Relaxed point defects in NbTa2Cl7 (I4/mmm)

Each is one defect in a periodic cell, named by the atoms that it adds and removes. Nearby atoms may have rearranged, and its site needn't be the most stable one. Unless it was free, the lattice is the bulk crystal's, which may come from another functional.

One Cl vacancy (Cl55Nb8Ta16, charge +1), loosely relaxed in r2SCAN+rVV10:
79
Lattice="-9.4177 9.4177 0 9.4177 9.4177 0 0 9.4177 -10.8246" pbc="T T T"
Nb 0.001 9.36 -8.847
Nb 0.001 18.893 -8.847
Cl 0.004 11.809 -8.425
Cl 0.005 16.445 -8.427
Cl -7.016 18.798 -8.387
Cl 7.018 18.8 -8.387
Cl -2.399 18.87 -8.386
Cl 2.403 18.871 -8.39
Cl 0.003 21.286 -8.388
Cl 0.001 25.804 -8.386
Cl -4.695 11.726 -7.856
Cl 4.699 11.725 -7.857
Cl -7.101 14.128 -7.856
Cl -2.299 14.13 -7.857
Cl 2.305 14.129 -7.856
Cl 7.107 14.127 -7.858
Cl -4.697 16.529 -7.856
Cl 4.702 16.529 -7.857
Nb -4.703 14.128 -7.37
Nb 4.71 14.127 -7.371
Cl -2.277 7.136 -5.417
Cl 2.281 7.137 -5.413
Cl -4.704 9.418 -5.413
Cl 4.708 9.418 -5.412
Cl -2.277 11.7 -5.411
Cl 2.281 11.699 -5.41
Ta -4.706 12.063 -5.412
Ta 4.71 12.062 -5.413
Cl -9.416 14.124 -5.41
Ta -6.77 14.126 -5.415
Ta -2.644 14.128 -5.41
Cl 0.002 14.129 -5.416
Ta 2.649 14.127 -5.408
Ta 6.774 14.126 -5.418
Ta -4.708 16.191 -5.412
Ta 4.712 16.191 -5.413
Cl -2.28 16.557 -5.411
Cl 2.284 16.556 -5.41
Cl -2.28 21.115 -5.417
Cl 2.283 21.115 -5.413
Nb -4.712 14.127 -3.454
Nb 4.712 14.126 -3.456
Cl -4.717 11.725 -2.969
Cl 4.721 11.725 -2.97
Cl -7.115 14.125 -2.967
Cl -2.313 14.127 -2.969
Cl 2.315 14.126 -2.968
Cl 7.117 14.123 -2.97
Cl -4.719 16.529 -2.968
Cl 4.724 16.527 -2.97
Cl 0.004 2.391 -2.403
Cl 0.001 7.028 -2.404
Cl -7.012 9.381 -2.441
Cl 7.022 9.385 -2.44
Cl -2.398 9.455 -2.44
Cl 2.404 9.456 -2.443
Cl 0.001 11.868 -2.442
Cl 0.002 16.385 -2.44
Nb 0.003 9.476 -1.983
Nb 0.005 18.777 -1.983
Ta 0.004 1.905 -0.002
Cl -2.378 2.425 -0.001
Cl 2.387 2.422 -0.002
Cl -2.379 6.995 -0.001
Cl 2.386 6.996 -0.005
Ta 0.003 7.514 -0.004
Ta -7.343 9.362 -0.002
Cl -4.706 9.416 -0.001
Cl 4.712 9.42 -0.004
Ta 7.349 9.365 -0.001
Ta -2.07 9.472 -0.001
Ta 2.075 9.474 -0.005
Ta 0.002 11.523 -0.003
Cl -2.43 11.885 -0.001
Cl 2.434 11.887 -0.004
Cl 0 14.127 -0.001
Cl -2.43 16.369 0
Cl 2.434 16.366 -0.001
Ta 0.002 16.731 -0.001

One Cl vacancy (Cl55Nb8Ta16, charge -1), loosely relaxed in r2SCAN+rVV10:
79
Lattice="-9.4177 9.4177 0 9.4177 9.4177 0 0 9.4177 -10.8246" pbc="T T T"
Cl -2.388 11.876 -10.818
Cl -2.391 16.378 -10.808
Ta 0.003 16.869 -10.813
Ta 7.336 18.817 -10.817
Cl -2.432 21.282 -10.82
Cl -2.433 25.806 -10.818
Ta 0.001 26.192 -10.823
Nb -0.001 9.381 -8.857
Nb 0.001 18.849 -8.877
Cl 0.013 11.821 -8.43
Cl 0.012 16.424 -8.395
Cl -7.012 18.827 -8.385
Cl -2.403 18.849 -8.377
Cl 2.409 18.841 -8.389
Cl 7.016 18.82 -8.372
Cl 0.01 21.252 -8.393
Cl 0.006 25.822 -8.379
Cl -4.714 11.72 -7.851
Cl 4.714 11.72 -7.855
Cl -2.304 14.125 -7.887
Cl 2.319 14.123 -7.865
Cl -4.713 16.529 -7.86
Cl 4.714 16.528 -7.861
Cl -7.113 14.125 -7.84
Cl 7.124 14.127 -7.846
Nb -4.705 14.126 -7.378
Nb 4.722 14.124 -7.372
Cl -0.004 4.708 -5.388
Cl -2.276 7.138 -5.41
Cl 2.277 7.139 -5.404
Cl -4.704 9.418 -5.413
Cl 4.707 9.417 -5.414
Cl -2.274 11.697 -5.425
Cl 2.279 11.697 -5.415
Ta -4.704 12.074 -5.412
Ta 4.709 12.059 -5.411
Ta -6.767 14.127 -5.395
Ta -2.647 14.127 -5.435
Cl 0.008 14.128 -5.439
Ta 2.656 14.128 -5.418
Ta 6.766 14.125 -5.407
Ta -4.71 16.18 -5.418
Ta 4.712 16.194 -5.414
Cl -2.279 16.558 -5.43
Cl 2.283 16.558 -5.421
Cl -2.279 21.113 -5.404
Cl 2.282 21.114 -5.4
Nb -4.709 14.127 -3.452
Nb 4.7 14.129 -3.452
Cl -4.701 11.725 -2.969
Cl 4.707 11.725 -2.964
Cl -2.301 14.129 -2.99
Cl 2.298 14.126 -2.979
Cl 7.103 14.13 -2.959
Cl -4.7 16.533 -2.978
Cl 4.706 16.534 -2.97
Cl -7.109 14.129 -2.943
Cl 2.403 9.428 -2.456
Cl -0.003 11.846 -2.453
Cl -0.005 2.415 -2.431
Cl -0.007 7.013 -2.396
Cl -7.011 9.41 -2.449
Cl -2.404 9.427 -2.442
Cl 7.012 9.413 -2.441
Cl -0.006 16.421 -2.439
Nb 0.003 9.452 -1.973
Nb 0.002 18.824 -1.95
Ta 0.006 1.966 -0.014
Cl 2.399 2.462 -0.017
Cl 2.397 6.957 -0.009
Ta -7.339 9.403 -0.002
Cl -4.708 9.42 -0.001
Ta -2.076 9.436 0
Ta 2.08 9.433 -0.012
Cl 4.709 9.416 -0.003
Ta 0.001 11.479 -0.008
Cl 2.435 11.862 -0.013
Cl 0.002 14.127 -0.006
Cl 2.435 16.393 -0.009

One Cl vacancy (Cl55Nb8Ta16, atomic moments summing to 0.5 μB), loosely relaxed in r2SCAN+rVV10:
79
Lattice="-9.4177 9.4177 0 9.4177 9.4177 0 0 9.4177 -10.8246" pbc="T T T"
Cl -2.399 11.859 -10.823
Cl -2.395 16.394 -10.823
Nb 0.002 9.391 -8.857
Nb 0.002 18.863 -8.858
Cl 0.004 11.82 -8.406
Cl 0.006 16.433 -8.411
Cl -7.012 18.815 -8.383
Cl 7.016 18.816 -8.381
Cl -2.4 18.854 -8.382
Cl 2.406 18.855 -8.386
Cl 0.003 21.263 -8.384
Cl 0.002 25.825 -8.383
Cl -4.695 11.726 -7.854
Cl 4.698 11.726 -7.856
Cl -7.097 14.127 -7.86
Cl -2.296 14.129 -7.854
Cl 7.104 14.127 -7.863
Cl -4.697 16.529 -7.854
Cl 4.7 16.528 -7.856
Cl 2.303 14.129 -7.849
Nb -4.698 14.127 -7.376
Nb 4.706 14.127 -7.374
Cl -2.278 7.136 -5.421
Cl 2.282 7.137 -5.418
Cl -4.705 9.416 -5.413
Cl 4.709 9.421 -5.413
Cl -2.278 11.7 -5.407
Cl 2.282 11.7 -5.405
Ta -4.706 12.066 -5.413
Ta 4.71 12.064 -5.413
Ta -6.768 14.127 -5.417
Ta -2.646 14.128 -5.409
Cl 0.004 14.129 -5.402
Ta 2.65 14.127 -5.405
Ta 6.772 14.126 -5.421
Ta -4.708 16.188 -5.413
Ta 4.712 16.189 -5.413
Cl -2.28 16.556 -5.408
Cl 2.284 16.556 -5.406
Cl -2.28 21.116 -5.42
Cl 2.284 21.116 -5.418
Cl 0 23.543 -5.424
Nb 4.716 14.126 -3.453
Nb -4.716 14.127 -3.45
Cl -4.717 11.725 -2.972
Cl 4.722 11.726 -2.971
Cl -7.117 14.125 -2.972
Cl -2.317 14.127 -2.966
Cl 2.319 14.127 -2.963
Cl 7.119 14.124 -2.977
Cl -4.719 16.529 -2.971
Cl 4.724 16.527 -2.971
Cl 0.001 2.401 -2.42
Cl 0 7.016 -2.42
Cl -7.011 9.397 -2.446
Cl -2.4 9.438 -2.443
Cl 2.405 9.439 -2.447
Cl 7.018 9.399 -2.444
Cl 0 11.846 -2.444
Cl 0.002 16.407 -2.444
Nb 0.003 9.446 -1.971
Nb 0.004 18.808 -1.971
Ta 0.003 2.016 -0.001
Cl 2.405 2.44 -0.004
Cl 2.403 6.977 -0.006
Ta 0.004 7.41 -0.003
Ta -7.35 9.396 -0.002
Cl -4.705 9.416 -0.001
Ta -2.063 9.439 0
Ta 2.068 9.44 -0.004
Cl 4.71 9.419 -0.003
Ta 7.356 9.397 0
Ta 0.002 11.492 -0.002
Cl -2.43 11.864 0.001
Cl 2.433 11.865 -0.005
Cl 0.001 14.126 -0.001
Cl -2.43 16.389 0.001
Cl 2.434 16.388 -0.002
Ta 0.002 16.762 -0.001
